Relaxed point defects in GaVO4 (I-4)

Each is one defect in a periodic cell, named by the atoms that it adds and removes. Nearby atoms may have rearranged, and its site needn't be the most stable one. Unless it was free, the lattice is the bulk crystal's, which may come from another functional.

Cl in place of one O atom (ClGa8O31V8, charge +1), loosely relaxed in r2SCAN:
48
Lattice="-10.758 0 0 0 -10.758 0 -5.379 -5.379 8.0327" pbc="T T T"
Ga -5.569 -0.045 0.035
Cl -9.444 -9.57 1.005
O -11.133 -6.792 0.964
O -6.037 -6.757 1.019
O -11.315 -1.496 0.995
O -5.133 -9.39 1.093
O -10.061 -4.018 1.063
O -4.87 -4.043 1.114
O -5.986 -1.479 1.074
V -5.499 -8.021 2.032
V -10.7 -2.743 2.013
V -10.654 -7.957 2.063
V -5.377 -2.724 2.075
O -11.993 -8.608 2.834
O -4.077 -7.536 2.865
O -11.996 -3.332 2.95
O -9.454 -2.104 2.987
O -4.036 -2.143 2.973
O -6.748 -8.435 3.136
O -9.497 -7.378 3.125
O -6.638 -3.23 3.126
Ga -2.717 -8.165 3.887
Ga -13.406 -2.775 3.977
Ga -8.037 -13.292 4.063
Ga -8.069 -7.869 4.24
O -13.909 -9.657 4.809
O -12.839 -6.817 4.938
O -13.988 -4.239 4.907
O -7.531 -11.783 4.966
O -12.807 -12.23 5.112
O -7.55 -6.391 5.159
O -8.683 -9.225 5.276
O -8.635 -3.8 5.251
V -13.381 -10.844 5.931
V -13.538 -5.566 5.873
V -8.089 -10.622 6.089
V -8.15 -5.146 6.168
O -14.967 -6.193 6.624
O -14.726 -11.307 6.891
O -12.134 -10.203 6.908
O -9.359 -11.294 7.013
O -9.484 -5.76 7.027
O -12.412 -5.038 7.041
O -6.787 -10.145 7.104
O -6.857 -15.436 7.236
Ga -5.454 -5.647 7.809
Ga -10.79 -10.754 8.025
Ga -16.045 -10.684 7.963

Cl in place of one O atom (ClGa8O31V8, charge -1), loosely relaxed in r2SCAN:
48
Lattice="-10.758 0 0 0 -10.758 0 -5.379 -5.379 8.0327" pbc="T T T"
Ga -5.46 -0.02 0.022
O -11.3 -6.84 0.982
O -5.97 -6.751 1.024
O -4.828 -3.981 1.01
O -11.355 -1.577 0.971
Cl -9.511 -9.558 1.138
O -4.959 -9.376 1.083
O -10.116 -4.103 1.084
O -6.02 -1.421 1.06
V -5.459 -8.043 2.04
V -10.76 -2.813 2.023
V -5.41 -2.713 2.012
V -10.759 -7.941 2.172
O -12.022 -8.771 3.028
O -6.786 -8.505 3.036
O -4.119 -7.529 2.985
O -12.068 -3.376 2.994
O -6.692 -3.295 3.006
O -9.497 -2.155 2.99
O -4.098 -2.137 2.959
O -9.577 -7.273 3.258
Ga -8.07 -13.407 4.028
Ga -2.691 -8.112 3.979
Ga -2.704 -2.729 3.993
Ga -8.101 -7.896 4.163
O -7.513 -11.918 4.939
O -12.807 -6.631 4.864
O -12.867 -12.043 4.954
O -14.082 -4.091 5.044
O -14.049 -9.455 5.072
O -8.638 -9.326 5.187
O -7.424 -6.54 5.195
O -8.602 -3.951 5.198
V -13.474 -5.448 5.919
V -13.426 -10.779 5.977
V -8.047 -10.699 6.028
V -8.064 -5.268 6.164
O -14.792 -6.2 6.766
O -12.115 -10.212 6.935
O -14.694 -11.401 6.966
O -9.32 -11.34 6.994
O -6.719 -10.201 7.002
O -12.247 -4.904 7.002
O -9.375 -5.905 7.082
O -6.767 -15.493 7.199
Ga -5.368 -5.665 7.885
Ga -16.076 -10.809 8.003
Ga -10.739 -10.768 8.003

Cl in place of one O atom (ClGa8O31V8, atomic moments summing to 0.9 μB), loosely relaxed in r2SCAN:
48
Lattice="-10.758 0 0 0 -10.758 0 -5.379 -5.379 8.0327" pbc="T T T"
Ga -5.55 -0.058 0.017
O -11.316 -6.791 0.892
Cl -9.424 -9.505 0.99
O -5.994 -6.782 1.007
O -10.065 -4.037 1.043
O -11.285 -1.505 0.989
O -5.116 -9.426 1.103
O -4.91 -4.048 1.125
O -6 -1.48 1.069
V -5.491 -8.052 2.042
V -10.686 -2.762 1.998
V -10.756 -7.908 2.065
V -5.386 -2.716 2.078
O -11.988 -8.801 2.923
O -4.086 -7.587 2.905
O -11.983 -3.345 2.948
O -4.016 -2.142 2.936
O -9.43 -2.136 2.974
O -6.768 -8.43 3.116
O -9.589 -7.243 3.196
O -6.621 -3.205 3.164
Ga -2.662 -8.216 3.869
Ga -13.398 -2.774 3.96
Ga -8.042 -13.297 4.096
Ga -8.155 -7.815 4.147
O -13.981 -9.61 4.912
O -12.862 -6.797 4.906
O -14.003 -4.217 4.903
O -7.536 -11.771 4.959
O -12.833 -12.194 5.068
O -8.656 -9.198 5.247
O -7.521 -6.408 5.153
O -8.618 -3.813 5.277
V -13.406 -10.839 5.95
V -13.533 -5.557 5.86
V -8.059 -10.572 6.068
V -8.12 -5.181 6.173
O -14.938 -6.179 6.649
O -14.719 -11.346 6.924
O -12.13 -10.224 6.916
O -9.309 -11.231 7.038
O -6.725 -10.074 7.023
O -9.455 -5.811 7.036
O -12.368 -5.033 7.001
O -6.834 -15.469 7.238
Ga -5.384 -5.587 7.874
Ga -10.779 -10.768 8.02
Ga -16.078 -10.739 7.978

Cl in place of one O atom (ClGa8O31V8, charge +1), loosely relaxed in HSE06:
48
Lattice="-10.758 0 0 0 -10.758 0 -5.379 -5.379 8.0327" pbc="T T T"
Ga -5.57 -0.045 0.035
Cl -9.473 -9.555 1.019
O -11.103 -6.8 0.97
O -6.002 -6.765 1.019
O -11.283 -1.5 0.995
O -5.165 -9.391 1.096
O -10.089 -4.024 1.069
O -4.909 -4.04 1.119
O -5.955 -1.477 1.076
V -5.498 -8.027 2.029
V -10.698 -2.746 2.011
V -10.649 -7.959 2.064
V -5.379 -2.72 2.074
O -11.988 -8.577 2.831
O -4.08 -7.576 2.861
O -11.989 -3.306 2.947
O -4.035 -2.176 2.965
O -9.453 -2.133 2.978
O -6.745 -8.403 3.127
O -9.501 -7.396 3.122
O -6.637 -3.19 3.124
Ga -2.718 -8.17 3.888
Ga -13.405 -2.781 3.973
Ga -8.04 -13.288 4.066
Ga -8.064 -7.865 4.236
O -13.882 -9.661 4.814
O -12.87 -6.814 4.938
O -13.956 -4.245 4.911
O -7.566 -11.78 4.975
O -12.842 -12.23 5.111
O -7.584 -6.385 5.16
O -8.646 -9.223 5.275
O -8.604 -3.798 5.26
V -13.386 -10.848 5.928
V -13.536 -5.565 5.876
V -8.09 -10.618 6.09
V -8.151 -5.143 6.17
O -14.964 -6.158 6.627
O -14.727 -11.282 6.884
O -12.142 -10.242 6.907
O -9.355 -11.257 7.015
O -9.484 -5.727 7.024
O -12.412 -5.067 7.038
O -6.784 -10.178 7.095
O -6.862 -15.46 7.232
Ga -5.455 -5.648 7.81
Ga -10.792 -10.753 8.027
Ga -16.044 -10.688 7.962

Cl in place of one O atom (ClGa8O31V8, atomic moments summing to 0.9 μB), loosely relaxed in HSE06:
48
Lattice="-10.758 0 0 0 -10.758 0 -5.379 -5.379 8.0327" pbc="T T T"
Ga -5.549 -0.056 0.017
O -11.291 -6.797 0.883
Cl -9.458 -9.495 0.999
O -5.958 -6.787 1.007
O -10.1 -4.036 1.047
O -11.246 -1.502 0.993
O -5.152 -9.425 1.109
O -4.938 -4.045 1.13
O -5.969 -1.482 1.066
V -5.491 -8.052 2.039
V -10.683 -2.76 1.999
V -10.765 -7.909 2.066
V -5.384 -2.714 2.073
O -11.998 -8.783 2.926
O -4.091 -7.625 2.9
O -11.982 -3.307 2.943
O -4.016 -2.171 2.927
O -9.429 -2.169 2.972
O -6.764 -8.392 3.108
O -9.587 -7.265 3.194
O -6.616 -3.174 3.155
Ga -2.667 -8.228 3.871
Ga -13.399 -2.772 3.961
Ga -8.039 -13.297 4.095
Ga -8.162 -7.814 4.138
O -13.958 -9.616 4.928
O -12.902 -6.8 4.911
O -13.968 -4.222 4.908
O -7.568 -11.771 4.962
O -12.866 -12.192 5.072
O -8.624 -9.202 5.243
O -7.554 -6.406 5.157
O -8.578 -3.817 5.283
V -13.53 -5.557 5.861
V -13.408 -10.842 5.957
V -8.059 -10.57 6.062
V -8.115 -5.183 6.176
O -14.936 -6.142 6.648
O -14.714 -11.32 6.928
O -12.133 -10.257 6.919
O -9.303 -11.197 7.038
O -6.725 -10.102 7.008
O -9.451 -5.774 7.038
O -12.367 -5.066 6.996
O -6.834 -15.498 7.237
Ga -5.378 -5.581 7.88
Ga -10.774 -10.766 8.022
Ga -16.083 -10.742 7.976

W in place of one V atom (Ga20O80V19W, charge +1), loosely relaxed in r2SCAN:
120
Lattice="10.758 5.379 -8.0327 -5.379 10.758 -8.0327 10.758 5.379 8.0327" pbc="T T T"
O 6.638 14.042 -13.142
Ga 2.679 13.454 -12.062
Ga 8.031 13.496 -12.089
O 8.58 9.543 -11.072
O 8.577 14.915 -11.072
O 2.094 12.088 -11.004
O 7.451 12.124 -11.023
O 3.247 14.868 -11.046
V 2.684 10.791 -10.055
V 8.033 10.822 -10.08
V 8.045 16.176 -10.048
O 1.405 10.192 -9.086
O 6.769 10.243 -9.088
O -1.388 11.332 -9.081
O 3.97 11.366 -9.08
O 9.347 11.387 -9.118
O 6.751 15.607 -9.091
O 12.165 15.583 -9.097
O 9.354 16.686 -9.073
Ga 10.79 10.86 -8.172
Ga 0.014 10.757 -8.05
Ga 5.365 10.801 -8.05
Ga 10.77 16.129 -8.055
O 10.26 9.358 -7.142
O 10.215 14.695 -7.063
O 15.518 20.027 -7.083
O 11.261 6.619 -6.999
O 5.956 6.807 -6.994
O -0.572 9.383 -7.002
O 4.812 9.385 -7.032
O 11.342 12.106 -6.981
O 0.574 12.157 -7.011
O 5.947 12.173 -6.995
O 4.817 14.755 -7
O 11.324 17.525 -7.02
W 10.755 8.041 -6.058
V 10.767 18.829 -6.059
V -0.014 8.098 -6.019
V 5.37 8.107 -6.046
V 0.015 13.446 -6.038
V 10.766 13.435 -6.049
V 5.388 13.469 -6.025
V 16.115 18.786 -6.048
O -1.312 7.537 -5.05
O 4.077 7.54 -5.085
O 12.126 8.588 -5.07
O 6.65 8.696 -5.056
O 9.466 12.892 -5.078
O 14.819 12.878 -5.063
O 1.302 14.023 -5.073
O 6.677 14.039 -5.05
O 12.047 14.018 -5.081
O 12.059 19.392 -5.089
O 9.386 7.588 -5.026
O 1.274 8.668 -5.045
O 4.1 12.907 -5.048
O 14.838 18.245 -5.049
Ga 2.686 8.103 -4.037
Ga 2.698 13.47 -4.025
Ga 8.08 13.469 -4.035
Ga 13.45 13.495 -4.027
Ga 7.942 8.124 -3.925
Ga 13.568 8.1 -3.937
O 3.287 4.085 -3.018
O 2.162 6.675 -3.021
O 7.455 6.674 -2.97
O 3.268 9.487 -2.999
O 8.664 9.495 -2.984
O 14.026 9.586 -3.028
O 2.141 12.077 -2.987
O 7.522 12.081 -2.98
O 18.268 12.113 -2.981
O 3.231 14.893 -3.005
O 8.697 14.865 -3.023
O 14.024 14.91 -3.026
O 12.863 6.758 -2.947
O 12.87 12.15 -2.926
V 2.72 5.379 -2.057
V 8.052 5.373 -2.013
V 2.702 10.777 -2.025
V 8.083 10.792 -2.006
V 13.451 10.839 -1.996
V 18.821 10.808 -2.031
V 8.106 16.137 -2.045
O 1.413 4.801 -1.095
O 3.995 5.934 -1.063
O 6.788 10.213 -1.051
O 20.136 11.36 -1.057
O 6.812 15.523 -1.088
O 6.775 4.784 -1.042
O 9.339 5.939 -1.043
O 12.171 10.242 -1.031
O 17.539 10.251 -1.049
O 3.992 11.333 -1.043
O 9.369 11.353 -1.033
O 14.749 11.376 -1.023
Ga 5.355 15.977 -0.127
Ga 5.378 5.365 -0.011
Ga 10.741 5.399 0.002
Ga 5.372 10.73 -0.013
Ga 10.767 10.789 0.01
Ga 16.145 10.79 0.004
O 4.807 3.968 1.023
O 5.932 6.751 1.034
O 11.309 6.797 1.026
O 4.787 9.321 0.988
O 10.199 9.385 1.024
O 15.588 9.366 1
O 11.317 12.184 1.048
O 5.949 12.092 1.069
V 5.353 8.051 1.987
V 10.756 8.093 1.999
O 14.853 7.509 2.945
O 4.107 2.116 2.986
O 9.457 7.542 2.971
O 6.637 8.64 2.951
O 12.051 8.646 2.974
Ga 8.049 8.115 3.978
Ga 13.461 8.07 3.979
O 12.913 6.672 5.027

W in place of one V atom (Ga8O32V7W, charge +1), loosely relaxed in HSE06:
48
Lattice="-10.758 0 0 0 -10.758 0 -5.379 -5.379 8.0327" pbc="T T T"
Ga -5.402 -5.375 0.009
Ga -5.34 -0.03 0.037
O -11.294 -6.845 0.832
O -11.351 -1.569 0.943
O -5.899 -6.84 0.973
O -5.875 -1.437 1.048
O -10.29 -9.575 1.053
O -4.803 -9.397 1.089
O -10.261 -4.132 1.106
O -4.869 -4.034 1.108
W -10.789 -8.126 1.946
V -5.37 -8.082 1.993
V -10.803 -2.788 2.001
V -5.39 -2.719 2.049
O -9.414 -7.554 2.912
O -9.521 -2.191 2.929
O -12.147 -8.55 2.992
O -6.674 -8.602 2.961
O -4.118 -7.49 2.985
O -12.084 -3.274 2.995
O -6.711 -3.214 2.997
O -4.116 -2.196 3.039
Ga -8.108 -13.391 3.996
Ga -7.986 -8.013 4.047
Ga -13.455 -13.463 4.05
Ga -2.802 -8.018 4.102
O -12.883 -12.038 5.039
O -7.627 -11.917 4.955
O -12.851 -6.646 5.036
O -7.549 -6.529 4.963
O -14.004 -9.47 5.066
O -8.687 -9.341 5.051
O -13.956 -4.082 5.138
O -8.622 -3.958 5.144
V -13.446 -10.772 6.012
V -8.132 -10.668 5.973
V -8.076 -5.3 6.017
V -13.401 -5.39 6.056
O -14.759 -11.341 6.938
O -6.808 -10.15 6.92
O -9.389 -11.22 6.955
O -12.2 -10.233 7.022
O -14.688 -6.007 6.987
O -9.331 -5.888 6.985
O -12.129 -4.873 7.041
O -6.75 -4.837 6.991
Ga -5.398 -10.704 7.887
Ga -5.407 -5.592 7.93

W in place of one V atom (Ga8O32V7W, atomic moments summing to 1 μB), loosely relaxed in HSE06:
48
Lattice="-10.758 0 0 0 -10.758 0 -5.379 -5.379 8.0327" pbc="T T T"
Ga -5.344 -10.764 0.048
O -11.28 -6.842 0.8
O -10.272 -9.577 1.043
O -5.933 -6.814 1.039
O -11.334 -1.581 0.957
O -5.883 -1.435 1.021
O -4.831 -9.377 1.107
O -10.255 -4.157 1.131
O -4.877 -4.037 1.072
W -10.758 -8.109 1.918
V -5.384 -8.059 2.032
V -10.798 -2.814 2.016
V -5.408 -2.738 2.014
O -9.379 -7.509 2.857
O -6.738 -3.252 2.925
O -9.523 -2.231 2.948
O -6.669 -8.578 3.008
O -12.116 -8.508 2.995
O -4.105 -7.471 3.005
O -12.097 -3.294 3.004
O -4.139 -2.221 3.028
Ga -8.056 -13.337 4.01
Ga -2.715 -2.703 4.037
Ga -8.038 -8.084 4.101
Ga -2.78 -8.005 4.102
O -7.451 -11.9 4.86
O -12.91 -12.042 5.034
O -8.849 -9.398 4.957
O -12.838 -6.625 5.041
O -7.585 -6.553 4.964
O -13.97 -9.446 5.082
O -13.968 -4.075 5.145
O -8.578 -3.963 5.116
V -13.441 -10.769 6.027
V -8.137 -10.7 5.957
V -8.073 -5.302 6.004
V -13.406 -5.38 6.061
O -9.338 -11.403 7.037
O -14.76 -11.298 6.956
O -12.176 -10.278 7.03
O -6.835 -9.991 6.959
O -14.689 -6.011 6.988
O -9.345 -5.851 6.982
O -6.737 -4.857 6.982
O -12.143 -4.851 7.054
Ga -5.462 -10.652 7.838
Ga -5.407 -5.603 7.943
Ga -10.706 -10.811 8.006

Mn in place of one Ga atom (Ga7MnO32V8, charge +2, atomic moments summing to 1.9 μB), loosely relaxed in r2SCAN:
48
Lattice="-10.758 0 0 0 -10.758 0 -5.379 -5.379 8.0327" pbc="T T T"
Mn -10.679 -10.728 0.016
Ga -5.363 -5.392 0.005
Ga -5.322 -10.751 0.081
O -10.187 -9.433 0.97
O -11.295 -6.764 0.988
O -5.882 -6.809 1.036
O -10.226 -3.947 1.028
O -5.959 -1.408 1.012
O -11.241 -1.245 0.958
O -4.764 -9.376 1.118
O -4.903 -4 1.099
V -10.739 -8.011 1.979
V -10.832 -2.7 1.989
V -5.505 -2.713 2.032
V -5.324 -8.052 2.055
O -12.289 -3.167 2.695
O -9.369 -7.512 2.82
O -6.893 -3.242 2.898
O -6.619 -8.587 3.046
O -11.963 -8.502 3.025
O -4.033 -7.467 3.03
O -4.29 -2.19 3.125
O -9.706 -2.25 3.158
Ga -8.036 -8.003 4.008
Ga -2.788 -2.725 3.983
Ga -8.119 -13.336 4.053
Ga -13.456 -8.142 4.053
O -7.566 -11.845 4.917
O -13.962 -9.63 4.95
O -7.606 -6.463 4.935
O -13.858 -4.281 4.937
O -12.871 -12.226 5.096
O -8.676 -9.264 5.142
O -12.906 -6.865 5.279
O -8.515 -3.862 5.332
V -13.407 -10.865 6.002
V -8.075 -10.622 6.008
V -13.349 -5.436 6.052
V -8.025 -5.291 6.072
O -12.121 -10.273 6.945
O -14.706 -11.355 7.012
O -9.305 -11.24 7.007
O -6.734 -10.119 6.957
O -12.065 -4.843 6.974
O -6.546 -4.833 7.046
O -14.741 -5.884 7.149
O -9.241 -5.873 7.083
Ga -5.357 -10.731 7.958

Mn in place of one Ga atom (Ga7MnO32V8, atomic moments summing to 3.8 μB), loosely relaxed in r2SCAN:
48
Lattice="-10.758 0 0 0 -10.758 0 -5.379 -5.379 8.0327" pbc="T T T"
Ga -10.765 -5.378 0.126
Ga -5.373 -5.387 0.088
O -10.547 -9.386 0.887
O -10.987 -1.4 0.862
O -5.842 -1.443 1.002
O -4.895 -9.355 1.06
O -5.978 -6.771 1.117
O -11.466 -6.743 1.12
O -4.765 -4.028 1.145
O -10.07 -4.036 1.154
V -10.948 -8.135 1.979
V -10.58 -2.624 1.985
V -5.457 -8.095 2.067
V -5.293 -2.675 2.051
O -9.573 -7.72 2.902
O -11.955 -3.017 2.915
O -12.202 -8.748 2.964
O -6.769 -8.687 2.992
O -3.998 -2.068 2.991
O -9.326 -1.997 2.96
O -4.192 -7.578 3.101
O -6.579 -3.169 3.069
Ga -13.356 -13.402 4.012
Ga -8.172 -8.096 3.999
Ga -7.986 -13.325 4.056
Ga -2.768 -8.171 4.072
O -7.682 -6.579 4.878
O -13.833 -4.169 4.886
O -12.773 -6.778 4.988
O -8.724 -3.962 4.979
O -12.89 -12.101 5.202
O -7.456 -11.966 5.15
O -14.053 -9.533 5.166
O -8.634 -9.406 5.185
V -13.413 -5.48 5.9
V -8.08 -5.258 5.889
V -8.046 -10.698 6.141
V -13.468 -10.803 6.156
O -14.856 -6.053 6.637
O -6.629 -4.69 6.616
O -9.247 -5.758 7.044
O -12.234 -4.968 7.04
O -14.757 -11.372 7.131
O -9.346 -11.301 7.081
O -12.169 -10.21 7.106
O -6.764 -10.128 7.125
Mn -5.381 -5.384 7.757
Ga -10.745 -5.378 8.02

Mn in place of one Ga atom (Ga7MnO32V8, charge -2, atomic moments summing to 3.8 μB), relaxed in r2SCAN:
48
Lattice="-10.758 0 0 0 -10.758 0 -5.379 -5.379 8.0327" pbc="T T T"
Mn -0.032 -10.76 0.006
Ga -10.775 -5.386 0.036
O -4.777 -9.331 0.984
O -5.943 -6.745 1.048
O -4.744 -3.937 0.965
O -5.958 -1.364 1.004
O -10.181 -9.264 1.1
O -11.376 -6.739 1.106
O -10.166 -4.024 1.087
O -11.384 -1.505 1.095
V -5.375 -8.068 1.994
V -5.344 -2.66 1.971
V -10.768 -8.033 2.076
V -10.751 -2.723 2.064
O -6.686 -8.676 2.937
O -12.059 -8.686 3.029
O -4.097 -7.517 3.014
O -6.63 -3.266 2.958
O -9.429 -2.062 2.966
O -4.045 -2.073 2.953
O -9.474 -7.451 3.059
O -12.005 -3.306 3.101
Ga -2.696 -13.444 4.026
Ga -13.45 -8.084 4.042
Ga -8.049 -8.083 4.016
Ga -8.034 -2.679 3.978
O -8.671 -4.112 4.922
O -7.442 -12.072 5.05
O -8.635 -9.491 5.025
O -12.833 -6.657 5
O -7.445 -6.698 5.041
O -14.077 -4.08 5.03
O -12.891 -12.042 5.069
O -14.057 -9.455 5.096
V -8.108 -5.38 5.95
V -8.056 -10.78 6.023
V -13.424 -5.366 5.987
V -13.472 -10.76 6.062
O -9.423 -5.961 6.91
O -6.897 -4.769 6.938
O -14.757 -11.364 7.042
O -9.364 -11.38 6.988
O -12.175 -10.179 7.035
O -6.782 -10.181 7.029
O -14.655 -5.965 6.957
O -12.136 -4.752 6.961
Ga -10.732 -10.742 8.023
Ga -10.758 -5.356 7.997

Mn in place of one Ga atom (Ga7MnO32V8, charge -1, atomic moments summing to 4.7 μB), relaxed in r2SCAN:
48
Lattice="-10.758 0 0 0 -10.758 0 -5.379 -5.379 8.0327" pbc="T T T"
Ga -10.752 -5.46 0.141
Ga -5.375 -5.469 0.09
O -5.792 -1.617 0.802
O -11.23 -1.687 0.918
O -11.426 -6.895 1.023
O -6.01 -6.939 0.963
O -4.991 -9.555 1.12
O -10.284 -9.43 1.22
O -10.098 -4.211 1.289
O -4.764 -4.199 1.254
V -5.621 -8.241 2.013
V -5.211 -2.709 1.985
V -10.98 -8.182 2.09
V -10.599 -2.742 2.054
O -7.052 -8.732 2.826
O -9.235 -1.973 2.807
O -3.846 -2.042 2.779
O -12.403 -8.8 2.873
O -4.448 -7.71 3.131
O -6.45 -3.026 3.114
O -9.838 -7.588 3.239
O -11.816 -3.119 3.218
Ga -13.337 -13.298 4.02
Ga -7.973 -13.273 3.998
Ga -2.866 -8.057 3.997
Ga -8.258 -8.028 4.025
O -12.949 -6.499 4.651
O -7.524 -6.546 4.775
O -12.932 -11.816 5.024
O -8.605 -3.916 4.971
O -7.479 -11.871 5.076
O -13.997 -3.874 5.066
O -14.039 -9.254 5.328
O -8.615 -9.314 5.287
V -13.364 -5.301 5.829
V -8.006 -5.278 5.856
V -13.466 -10.644 6.144
V -8.044 -10.671 6.152
O -6.667 -4.805 6.74
O -14.533 -5.933 6.839
O -11.974 -4.891 6.769
O -9.211 -5.872 6.937
O -14.736 -11.317 7.073
O -9.339 -11.328 7.07
O -12.144 -10.181 7.143
O -6.753 -10.169 7.162
Ga -10.693 -5.483 7.905
Mn -16.059 -5.466 7.967

Mn in place of one Ga atom (Ga7MnO32V8, charge +1, atomic moments summing to 2.9 μB), loosely relaxed in r2SCAN:
48
Lattice="-10.758 0 0 0 -10.758 0 -5.379 -5.379 8.0327" pbc="T T T"
Ga -5.343 -5.407 0.019
Ga -5.316 -10.785 0.132
O -10.244 -9.291 0.841
O -11.104 -1.314 0.831
O -5.834 -6.841 1.036
O -11.379 -6.702 1.008
O -10.19 -3.984 1.047
O -5.942 -1.44 1.081
O -4.821 -9.435 1.239
O -4.933 -4.04 1.16
V -10.776 -8 1.926
V -10.82 -2.674 1.925
V -5.335 -8.06 2.118
V -5.528 -2.753 2.104
O -12.312 -3.11 2.617
O -9.429 -7.484 2.827
O -12 -8.601 2.933
O -6.938 -3.253 2.949
O -6.657 -8.502 3.113
O -4.028 -7.499 3.083
O -9.727 -2.189 3.122
O -4.325 -2.266 3.223
Ga -13.407 -8.198 4.044
Ga -8.097 -7.884 4.033
Ga -2.756 -2.806 3.976
Ga -8.188 -13.3 4.065
O -7.615 -11.764 4.851
O -13.928 -9.698 4.933
O -13.79 -4.371 4.908
O -7.632 -6.361 4.951
O -12.877 -12.3 5.121
O -8.682 -9.172 5.185
O -12.777 -6.949 5.238
O -8.642 -3.785 5.345
V -13.399 -10.925 6.006
V -8.066 -10.558 5.988
V -13.282 -5.535 6.037
V -8.051 -5.183 6.106
O -12.105 -10.331 6.947
O -6.684 -10.098 6.897
O -6.618 -15.441 7.019
O -14.707 -11.376 7.022
O -9.263 -11.189 7.025
O -12.027 -4.909 6.994
O -14.633 -5.999 7.08
O -9.213 -5.829 7.159
Mn -16.014 -5.316 7.916
Ga -5.359 -10.728 7.968

Mn in place of one Ga atom (Ga7MnO32V8, charge +3, atomic moments summing to 1 μB), loosely relaxed in r2SCAN:
48
Lattice="-10.758 0 0 0 -10.758 0 -5.379 -5.379 8.0327" pbc="T T T"
Mn -10.685 -10.726 0.011
Ga -5.356 -5.394 0.007
Ga -5.322 -10.761 0.129
O -10.15 -9.499 0.971
O -11.28 -6.788 0.962
O -5.838 -6.821 1.043
O -10.278 -3.936 1.008
O -5.972 -1.425 1.025
O -11.269 -1.178 0.963
O -4.742 -9.388 1.143
O -4.933 -4.015 1.131
V -10.694 -7.991 1.979
V -10.886 -2.72 1.993
V -5.266 -8.042 2.074
V -5.554 -2.738 2.057
O -12.368 -3.152 2.642
O -9.29 -7.502 2.747
O -6.975 -3.259 2.881
O -3.937 -7.461 3.004
O -11.866 -8.48 3.072
O -6.538 -8.546 3.115
O -9.791 -2.287 3.187
O -4.373 -2.231 3.198
Ga -8.153 -13.292 4.043
Ga -7.994 -7.966 4.007
Ga -2.837 -2.751 3.991
Ga -13.418 -8.188 4.057
O -7.621 -11.763 4.837
O -13.929 -9.696 4.908
O -7.64 -6.368 4.895
O -13.818 -4.366 4.897
O -12.869 -12.302 5.121
O -8.691 -9.174 5.159
O -12.896 -6.942 5.348
O -8.518 -3.778 5.388
V -13.388 -10.911 5.994
V -8.09 -10.566 5.979
V -13.326 -5.482 6.049
V -8.052 -5.237 6.063
O -12.104 -10.302 6.922
O -6.72 -10.105 6.913
O -14.689 -11.371 7.021
O -9.293 -11.198 6.993
O -12.088 -4.878 7.011
O -14.826 -5.915 7.118
O -9.235 -5.836 7.092
O -6.499 -4.794 7.052
Ga -5.361 -10.737 7.915

Mn in place of one Ga atom (Ga7MnO32V8, charge +2, atomic moments summing to 1.9 μB), relaxed in HSE06:
48
Lattice="-10.758 0 0 0 -10.758 0 -5.379 -5.379 8.0327" pbc="T T T"
Mn -10.68 -10.729 0.015
Ga -5.365 -5.39 0.004
Ga -5.32 -10.753 0.085
O -10.209 -9.443 0.969
O -11.264 -6.772 0.993
O -5.847 -6.81 1.04
O -10.258 -3.942 1.03
O -5.925 -1.412 1.02
O -11.219 -1.24 0.955
O -4.796 -9.375 1.122
O -4.938 -4.002 1.106
V -10.737 -8.016 1.978
V -10.835 -2.698 1.986
V -5.508 -2.716 2.035
V -5.32 -8.05 2.055
O -12.28 -3.136 2.699
O -9.378 -7.541 2.823
O -6.896 -3.212 2.895
O -11.956 -8.476 3.021
O -6.614 -8.546 3.045
O -4.025 -7.496 3.019
O -9.71 -2.282 3.149
O -4.295 -2.23 3.127
Ga -8.035 -7.998 4.01
Ga -2.79 -2.729 3.986
Ga -8.124 -13.334 4.052
Ga -13.45 -8.141 4.051
O -7.607 -11.841 4.918
O -7.634 -6.455 4.941
O -13.83 -4.286 4.946
O -13.922 -9.631 4.95
O -12.901 -12.226 5.1
O -8.647 -9.261 5.144
O -12.936 -6.858 5.282
O -8.486 -3.869 5.327
V -13.406 -10.866 6
V -8.079 -10.619 6.007
V -13.353 -5.438 6.056
V -8.021 -5.288 6.072
O -12.122 -10.303 6.938
O -14.703 -11.32 7.007
O -9.306 -11.206 7.004
O -6.738 -10.154 6.951
O -12.069 -4.877 6.971
O -6.54 -4.854 7.046
O -9.238 -5.839 7.077
O -14.748 -5.864 7.152
Ga -5.359 -10.732 7.957

Mn in place of one Ga atom (Ga7MnO32V8, charge +1, atomic moments summing to 2.9 μB), relaxed in HSE06:
48
Lattice="-10.758 0 0 0 -10.758 0 -5.379 -5.379 8.0327" pbc="T T T"
Ga -5.346 -5.408 0.02
Ga -5.315 -10.783 0.133
O -10.275 -9.288 0.838
O -11.078 -1.323 0.826
O -5.801 -6.844 1.04
O -11.348 -6.706 1.014
O -10.219 -3.979 1.05
O -5.899 -1.444 1.087
O -4.853 -9.431 1.241
O -4.97 -4.043 1.166
V -10.775 -8.003 1.924
V -10.821 -2.672 1.921
V -5.333 -8.059 2.118
V -5.526 -2.754 2.106
O -12.3 -3.079 2.624
O -9.438 -7.516 2.829
O -11.995 -8.571 2.93
O -6.934 -3.219 2.949
O -6.653 -8.463 3.108
O -4.028 -7.529 3.08
O -9.73 -2.221 3.113
O -4.32 -2.304 3.216
Ga -13.403 -8.198 4.045
Ga -8.099 -7.881 4.032
Ga -2.752 -2.81 3.98
Ga -8.193 -13.299 4.064
O -7.655 -11.765 4.863
O -13.891 -9.697 4.938
O -13.756 -4.374 4.918
O -7.667 -6.354 4.955
O -12.911 -12.299 5.13
O -8.65 -9.173 5.187
O -12.797 -6.943 5.239
O -8.623 -3.791 5.34
V -13.399 -10.923 6.008
V -8.068 -10.557 5.991
V -13.284 -5.541 6.038
V -8.05 -5.179 6.103
O -12.107 -10.36 6.944
O -6.687 -10.132 6.892
O -6.627 -15.451 7.013
O -14.705 -11.342 7.016
O -9.265 -11.155 7.025
O -12.028 -4.941 6.988
O -14.628 -5.99 7.075
O -9.213 -5.794 7.151
Mn -16.017 -5.318 7.909
Ga -5.359 -10.727 7.969
